Relaxed structures: I4/mmm TiGa3(001) on Fm-3m TiN(100)

5 cells of TiGa3(001) on 8 of TiN(100), with [2-10] along [001]; the film is strained by +0.9% and +0.9% in the plane and −0.5% along its normal. The learned potential PET-MAD placed the film on the substrate, for up to three pairs of terminations. DFT then relaxed up to 6 Å on each side of the interface, with the rest of the substrate held and the rest of the film rigid, and the same atoms of each slab alone.

The interface (45 Ga, 48 N and 63 Ti atoms), relaxed in r2SCAN+rVV10:
156
Lattice="5.9858 5.9858 0 -5.9858 5.9858 0 0 0 38.4" pbc="T T F"
N -2.991 2.993 7.296
N 0.001 2.993 7.296
N -5.984 5.985 7.296
N -2.992 5.985 7.296
N 0.001 5.985 7.296
N 2.994 5.985 7.296
N -2.992 8.978 7.296
N 0.001 8.978 7.296
Ti -1.496 4.487 7.478
Ti 1.496 4.487 7.478
Ti -4.489 7.48 7.478
Ti -1.496 7.48 7.478
Ti 1.496 7.48 7.478
Ti 4.489 7.48 7.478
Ti -1.496 10.473 7.478
Ti 1.496 10.473 7.478
Ti -0.002 2.991 9.479
Ti 2.991 2.991 9.479
N -1.497 4.488 9.459
N 1.496 4.488 9.459
Ti -2.995 5.984 9.479
Ti -0.002 5.984 9.479
Ti 2.991 5.984 9.479
Ti 5.984 5.984 9.479
N -4.49 7.481 9.459
N -1.497 7.481 9.459
N 1.496 7.481 9.459
N 4.489 7.481 9.459
Ti -0.002 8.977 9.479
Ti 2.991 8.977 9.479
N -1.497 10.473 9.459
N 1.496 10.473 9.459
Ti 1.494 1.496 11.559
N -0.001 2.992 11.589
N 2.992 2.992 11.589
Ti -1.499 4.489 11.559
Ti 1.494 4.489 11.559
Ti 4.487 4.489 11.559
N -2.993 5.984 11.589
N -0.001 5.984 11.589
N 2.992 5.984 11.589
N 5.985 5.984 11.589
Ti -1.499 7.482 11.559
Ti 1.494 7.482 11.559
Ti 4.487 7.482 11.559
N -0.001 8.977 11.589
N 2.992 8.977 11.589
Ti 1.494 10.475 11.559
N -1.498 4.489 13.645
N -1.49 1.492 13.689
N 1.495 1.496 13.664
Ti 0.029 2.982 13.687
N 1.499 4.497 13.689
N 4.488 4.489 13.722
Ti -3.025 5.996 13.687
Ti 0.008 6.017 13.687
Ti 2.992 5.98 13.703
Ti 5.979 5.985 13.703
N -1.507 7.487 13.689
N 1.495 7.482 13.664
Ti 2.981 8.948 13.687
Ti -2.989 8.979 13.702
Ti -0.002 8.984 13.702
N 1.49 10.467 13.689
Ti -1.497 4.489 15.722
Ti -1.469 1.496 15.849
Ti 1.494 1.497 15.782
N 0.007 2.998 15.789
N 2.994 3.009 15.849
N -3.002 5.982 15.789
N -0.005 5.994 15.789
N 3.007 5.984 15.848
Ti 1.496 7.482 15.782
N -0.017 8.982 15.849
N 2.995 8.971 15.789
Ti 1.494 10.446 15.849
N -0.004 11.956 15.849
Ti 1.496 4.519 15.851
Ti 4.488 4.49 15.934
Ti -1.527 7.484 15.85
N -1.498 4.491 17.689
N 1.495 1.497 17.799
Ti -2.928 2.94 17.846
Ti 0.053 3.061 17.845
Ti -3.048 5.919 17.846
Ti -0.071 6.042 17.845
N 1.495 7.483 17.799
N -1.408 1.537 18.018
Ti 2.95 2.99 17.968
N 1.457 4.581 18.018
Ti -5.943 5.988 17.967
Ti 2.99 6.03 17.965
N -1.589 7.445 18.02
Ti 0.002 8.937 17.97
N 1.534 10.386 18.02
N 4.488 4.491 18.126
Ga -1.495 4.492 19.854
Ti -0.99 1.922 20.089
Ti 1.075 5.001 20.087
Ti -2.012 7.06 20.096
Ti 1.923 9.965 20.097
Ti 4.487 4.499 20.262
Ga 1.965 2.7 20.503
Ga -4.968 6.277 20.509
Ga 2.695 7.015 20.501
Ga 0.286 7.962 20.511
Ga -2.127 2.746 22.449
Ga 0.262 3.867 22.451
Ga 2.673 5.003 22.461
Ga -3.247 5.132 22.451
Ga -0.863 6.255 22.454
Ga 4.991 6.319 22.462
Ga -2 8.671 22.461
Ga 0.321 9.985 22.462
Ga 1.502 1.505 22.787
Ga 1.5 7.497 22.787
Ti -1.493 4.5 24.642
Ga 4.492 4.501 24.649
Ga -0.331 2.116 24.686
Ti 2.094 3.298 24.674
Ti -5.083 5.703 24.674
Ga 0.891 5.664 24.687
Ga -2.657 6.885 24.69
Ti 3.289 6.898 24.673
Ti -0.292 8.089 24.674
Ga 2.108 9.324 24.689
Ga 1.5 1.509 26.847
Ga -2.091 2.707 26.847
Ga 0.303 3.904 26.849
Ga -3.288 5.101 26.849
Ga 2.697 5.101 26.847
Ga -0.894 6.298 26.847
Ga 5.092 6.298 26.849
Ga 1.5 7.495 26.849
Ga -2.091 8.693 26.849
Ga 0.303 9.889 26.847
Ti -0.3 2.102 28.937
Ti 4.488 4.496 28.937
Ti 0.897 5.693 28.937
Ti -2.694 6.89 28.937
Ti 2.094 9.284 28.937
Ga 2.097 3.3 29.034
Ga -1.495 4.497 29.034
Ga -5.086 5.694 29.034
Ga 3.294 6.891 29.034
Ga -0.297 8.089 29.034
Ga 1.494 1.512 31.155
Ga -2.098 2.709 31.155
Ga 0.3 3.905 31.155
Ga -3.291 5.102 31.155
Ga 2.691 5.103 31.155
Ga -0.901 6.3 31.155
Ga 5.089 6.299 31.155
Ga 1.497 7.496 31.155
Ga -2.094 8.694 31.155
Ga 0.296 9.892 31.155

The strained slab of I4/mmm TiGa3(001) alone (45 Ga and 15 Ti atoms), relaxed in r2SCAN+rVV10:
60
Lattice="5.9858 5.9858 0 -5.9858 5.9858 0 0 0 25.6" pbc="T T F"
Ga -5.079 5.707 7.218
Ga 2.104 3.312 7.26
Ga -1.489 4.508 7.258
Ga 3.3 6.906 7.255
Ga -0.293 8.102 7.256
Ti -0.288 2.114 7.574
Ti 4.5 4.514 7.574
Ti 0.906 5.708 7.577
Ti -2.686 6.902 7.575
Ti 2.101 9.301 7.574
Ga 1.505 1.517 9.623
Ga -2.088 2.714 9.621
Ga 0.308 3.912 9.622
Ga -3.285 5.109 9.623
Ga 2.702 5.111 9.622
Ga -0.89 6.306 9.622
Ga 5.096 6.307 9.623
Ga 1.503 7.504 9.622
Ga -2.087 8.701 9.621
Ga 0.306 9.898 9.623
Ga -0.292 2.118 11.788
Ga 4.497 4.512 11.788
Ga 0.906 5.709 11.789
Ga -2.686 6.907 11.788
Ga 2.103 9.301 11.788
Ti 2.103 3.315 11.864
Ti -1.489 4.512 11.864
Ti -5.08 5.709 11.864
Ti 3.3 6.906 11.864
Ti -0.291 8.104 11.864
Ga 1.505 1.522 14.018
Ga -2.086 2.72 14.018
Ga 0.308 3.917 14.019
Ga -3.283 5.114 14.019
Ga 2.703 5.114 14.018
Ga -0.889 6.311 14.018
Ga 5.097 6.311 14.019
Ga 1.505 7.508 14.019
Ga -2.086 8.706 14.019
Ga 0.308 9.902 14.018
Ti -0.295 2.115 16.108
Ti 4.494 4.509 16.108
Ti 0.902 5.706 16.108
Ti -2.689 6.903 16.108
Ti 2.099 9.297 16.108
Ga 2.102 3.313 16.205
Ga -1.489 4.51 16.205
Ga -5.081 5.707 16.205
Ga 3.299 6.904 16.205
Ga -0.292 8.102 16.205
Ga 1.499 1.525 18.326
Ga -2.093 2.722 18.326
Ga 0.305 3.918 18.326
Ga -3.286 5.115 18.326
Ga 2.696 5.116 18.326
Ga -0.895 6.313 18.326
Ga 5.094 6.312 18.326
Ga 1.503 7.509 18.326
Ga -2.089 8.707 18.326
Ga 0.302 9.905 18.326

The interface (45 Ga, 48 N and 63 Ti atoms), relaxed in r2SCAN+rVV10:
156
Lattice="5.9858 5.9858 0 -5.9858 5.9858 0 0 0 38.4" pbc="T T F"
N -2.991 2.993 7.185
N 0.001 2.993 7.185
N -5.984 5.985 7.185
N -2.992 5.985 7.185
N 0.001 5.985 7.185
N 2.994 5.985 7.185
N -2.992 8.978 7.185
N 0.001 8.978 7.185
Ti -1.496 4.487 7.367
Ti 1.496 4.487 7.367
Ti -4.489 7.48 7.367
Ti -1.496 7.48 7.367
Ti 1.496 7.48 7.367
Ti 4.489 7.48 7.367
Ti -1.496 10.473 7.367
Ti 1.496 10.473 7.367
N -1.497 4.488 9.348
N 1.496 4.488 9.348
N -4.49 7.481 9.348
N -1.497 7.481 9.348
N 1.496 7.481 9.348
N 4.489 7.481 9.348
N -1.497 10.473 9.348
N 1.496 10.473 9.348
Ti -0.002 2.991 9.368
Ti 2.991 2.991 9.368
Ti -2.995 5.984 9.368
Ti -0.002 5.984 9.368
Ti 2.991 5.984 9.368
Ti 5.984 5.984 9.368
Ti -0.002 8.977 9.368
Ti 2.991 8.977 9.368
Ti 1.494 1.496 11.448
Ti -1.499 4.489 11.448
Ti 1.494 4.489 11.448
Ti 4.487 4.489 11.448
Ti -1.499 7.482 11.448
Ti 1.494 7.482 11.448
Ti 4.487 7.482 11.448
Ti 1.494 10.475 11.448
N -0.001 2.992 11.478
N 2.992 2.992 11.478
N -2.993 5.984 11.478
N -0.001 5.984 11.478
N 2.992 5.984 11.478
N 5.985 5.984 11.478
N -0.001 8.977 11.478
N 2.992 8.977 11.478
Ti -0.011 0.02 13.603
N 1.496 1.496 13.56
Ti -0.011 2.986 13.599
N -1.498 4.489 13.56
N 1.495 4.489 13.551
N 4.488 4.489 13.56
Ti -2.974 5.995 13.603
Ti -0.007 5.995 13.599
Ti 3.001 5.99 13.599
N -1.498 7.481 13.568
N 1.495 7.482 13.56
N 4.488 7.482 13.568
Ti -2.989 8.969 13.598
Ti -0.023 8.969 13.602
Ti 3.001 8.957 13.602
N 1.495 10.474 13.558
N 0.004 2.989 15.736
N 2.994 2.999 15.737
Ti -1.507 4.481 15.701
Ti 1.494 4.49 15.68
Ti 4.496 4.496 15.701
N -5.984 5.985 15.735
N -2.995 5.982 15.735
N -0.005 5.979 15.736
N 2.985 5.988 15.737
Ti -4.483 7.473 15.701
Ti -1.498 7.482 15.702
Ti 1.487 7.49 15.702
Ti 4.487 7.483 15.701
N -0.001 8.982 15.735
N 2.987 8.979 15.736
Ti 1.495 10.475 15.703
N 1.494 4.489 17.733
Ti 0.035 3.003 17.818
Ti 2.979 3.029 17.819
N -1.503 4.467 17.763
N 4.494 4.511 17.762
Ti 0.009 5.949 17.818
Ti -5.974 5.983 17.819
Ti -2.998 5.972 17.82
Ti 2.955 5.973 17.819
N -4.47 7.476 17.762
N 1.473 7.487 17.763
Ti 0.001 8.992 17.821
Ti 2.978 8.981 17.822
N 1.495 10.475 17.759
N -1.499 7.482 17.868
N 4.488 7.481 17.868
Ga -1.492 1.504 20.258
Ga -1.491 7.49 20.257
Ga 0.893 2.704 20.474
Ga -2.735 3.891 20.525
Ga 3.294 3.891 20.474
Ga -0.293 5.104 20.477
Ga -3.879 6.245 20.526
Ga 2.107 6.29 20.477
Ga 0.895 8.732 20.526
Ga -0.248 11.088 20.526
Ga 1.501 4.497 22.506
Ga 0.291 0.921 22.587
Ti -0.912 3.322 22.565
Ti -4.485 4.497 22.632
Ga -2.075 5.708 22.588
Ti 3.915 5.673 22.564
Ti 0.326 6.91 22.566
Ti -3.309 8.069 22.563
Ga 2.712 8.073 22.589
Ga -0.909 9.272 22.588
Ga -1.491 1.504 24.735
Ga 0.895 2.715 24.734
Ga -2.682 3.906 24.735
Ga 3.284 3.889 24.734
Ga -0.281 5.104 24.734
Ga -3.894 6.299 24.735
Ga 2.109 6.279 24.734
Ga -1.491 7.49 24.735
Ga 0.91 8.681 24.735
Ga -0.3 11.074 24.735
Ti 0.304 0.906 26.873
Ti 1.501 4.497 26.873
Ti -2.09 5.694 26.873
Ti 2.698 8.089 26.873
Ti -0.893 9.286 26.873
Ga -0.892 3.3 26.953
Ga -4.484 4.497 26.953
Ga 3.896 5.694 26.953
Ga 0.305 6.891 26.953
Ga -3.287 8.088 26.953
Ga -1.486 1.502 29.098
Ga 0.905 2.702 29.098
Ga -2.686 3.899 29.098
Ga 3.303 3.896 29.098
Ga -0.289 5.094 29.098
Ga -3.88 6.291 29.098
Ga 2.103 6.294 29.098
Ga -1.489 7.491 29.098
Ga 0.908 8.685 29.098
Ga -0.292 11.082 29.098
Ti -0.889 3.292 31.143
Ti -4.48 4.489 31.143
Ti 3.9 5.686 31.143
Ti 0.308 6.883 31.143
Ti -3.283 8.08 31.143
Ga 0.305 0.894 31.324
Ga 1.503 4.486 31.324
Ga -2.089 5.683 31.324
Ga 2.7 8.078 31.324
Ga -0.892 9.275 31.324

The strained slab of I4/mmm TiGa3(001) alone (45 Ga and 15 Ti atoms), relaxed in r2SCAN+rVV10:
60
Lattice="5.9858 5.9858 0 -5.9858 5.9858 0 0 0 24" pbc="T T F"
Ga -1.491 1.512 6.545
Ga 0.905 2.708 6.545
Ga -2.686 3.908 6.544
Ga 3.302 3.905 6.546
Ga -0.292 5.102 6.544
Ga -3.884 6.301 6.543
Ga 2.102 6.3 6.543
Ga -1.488 7.499 6.547
Ga 0.904 8.695 6.548
Ga -0.292 11.089 6.548
Ga 0.306 0.912 8.662
Ti -0.891 3.307 8.721
Ti -4.481 4.504 8.723
Ga 1.504 4.503 8.661
Ga -2.087 5.701 8.661
Ti 3.898 5.701 8.722
Ti 0.307 6.897 8.722
Ti -3.286 8.095 8.722
Ga 2.701 8.095 8.66
Ga -0.89 9.292 8.665
Ga -1.489 1.511 10.855
Ga 0.905 2.708 10.855
Ga -2.686 3.906 10.854
Ga 3.3 3.905 10.855
Ga -0.291 5.102 10.855
Ga -3.883 6.3 10.855
Ga 2.103 6.3 10.855
Ga -1.489 7.496 10.855
Ga 0.906 8.694 10.855
Ga -0.292 11.088 10.856
Ti 0.307 0.913 12.998
Ti 1.504 4.505 12.998
Ti -2.087 5.702 12.998
Ti 2.701 8.096 12.998
Ti -0.89 9.293 12.998
Ga -0.889 3.307 13.078
Ga -4.481 4.505 13.078
Ga 3.899 5.702 13.078
Ga 0.308 6.899 13.078
Ga -3.284 8.096 13.078
Ga -1.483 1.51 15.223
Ga 0.908 2.71 15.222
Ga -2.683 3.907 15.222
Ga 3.306 3.904 15.223
Ga -0.286 5.101 15.223
Ga -3.877 6.298 15.223
Ga 2.105 6.301 15.222
Ga -1.486 7.498 15.222
Ga 0.911 8.693 15.223
Ga -0.289 11.09 15.222
Ti -0.886 3.299 17.268
Ti -4.477 4.496 17.268
Ti 3.903 5.694 17.268
Ti 0.311 6.891 17.268
Ti -3.28 8.088 17.268
Ga 0.308 0.902 17.448
Ga 1.506 4.494 17.448
Ga -2.086 5.691 17.448
Ga 2.703 8.085 17.448
Ga -0.889 9.282 17.448
